Relaxed structures: In0.1875Al0.0625Ga0.75As/In0.25Ga0.75As on GaAs(001)

Each layer is strained to the substrate's lattice, and an alloy is one quasirandom cell.

A superlattice of the two layers (AlAs48Ga35In12), relaxed in r2SCAN:
96
Lattice="7.9917 0 0 0 7.9917 0 0 0 35.0242" pbc="T T T"
In 7.989 0.024 0.746
Ga 7.978 3.971 0.744
Ga 4.011 0.029 0.765
Ga 4.008 3.976 0.759
As 5.986 3.907 2.15
As 2.01 3.99 2.17
As 2.091 0.003 2.277
As 5.908 0.105 2.254
Ga 2.045 5.961 3.649
Ga 2.032 2.03 3.654
Ga 5.956 2.041 3.692
In 5.969 5.97 3.69
As 0.006 2.096 5.031
As 3.984 2.016 5.148
As 0.115 5.898 5.114
As 3.903 5.991 5.226
In 0.016 0.022 6.579
Ga 3.973 0.022 6.602
Al 0.022 3.978 6.577
Ga 3.978 3.986 6.593
As 2.007 3.98 8.012
As 5.986 3.995 7.984
As 2.083 0.008 8.119
As 5.905 0 8.09
Ga 2.03 2.027 9.457
Ga 5.958 2.028 9.457
Ga 2.032 5.957 9.459
Ga 5.96 5.96 9.458
As 0.014 2.08 10.799
As 0.005 5.906 10.819
As 3.977 2.009 10.904
As 3.992 5.985 10.925
In 0.034 0.009 12.338
Ga 3.969 0.015 12.333
Ga 0.036 3.979 12.309
Ga 3.981 3.984 12.319
As 5.994 3.913 13.659
As 5.899 0.096 13.782
As 2.023 3.997 13.781
As 2.098 7.984 13.906
Ga 5.956 2.047 15.205
In 5.965 5.959 15.219
Ga 2.041 2.035 15.26
Ga 2.052 5.95 15.279
As 7.968 2.089 16.58
As 4.027 2.028 16.714
As 0.078 5.896 16.687
As 3.945 5.976 16.818
In 7.964 0.027 18.14
Ga 7.965 3.963 18.139
Ga 4.028 0.03 18.158
Ga 4.016 3.973 18.199
As 1.978 3.96 19.507
As 2.091 0.027 19.577
As 5.911 0.012 19.723
As 6.004 3.979 19.651
Ga 5.981 2.009 21.146
In 2.005 5.971 21.12
Ga 5.982 5.978 21.095
In 2.005 2.013 21.183
As 4.104 5.978 22.628
As 7.88 5.992 22.615
As 4.096 2.005 22.687
As 7.888 1.994 22.672
Ga 4.046 4.013 24.051
Ga 7.933 4.014 24.052
Ga 4.048 7.966 24.052
Ga 7.935 7.967 24.052
As 2.006 4.08 25.378
As 1.995 7.9 25.394
As 5.977 3.997 25.517
As 5.993 7.988 25.532
In 2.014 2.004 26.926
Ga 5.978 2.007 26.927
Ga 2.015 5.98 26.903
Ga 5.983 5.983 26.919
As 7.98 5.913 28.289
As 7.882 2.085 28.394
As 4.016 6.003 28.359
As 4.105 1.982 28.462
Ga 4.046 4.02 29.798
Ga 7.921 4.029 29.831
Ga 4.064 7.962 29.851
In 7.925 7.963 29.861
As 2.003 4.019 31.099
As 2.098 7.973 31.235
As 5.957 4.027 31.34
As 5.897 7.971 31.476
In 2.029 2.045 32.747
Ga 5.944 2.041 32.813
In 2.033 5.95 32.813
Ga 5.945 5.957 32.864
As 7.917 2.094 34.23
As 7.905 5.899 34.293
As 4.051 2.014 34.351
As 4.069 5.987 34.417
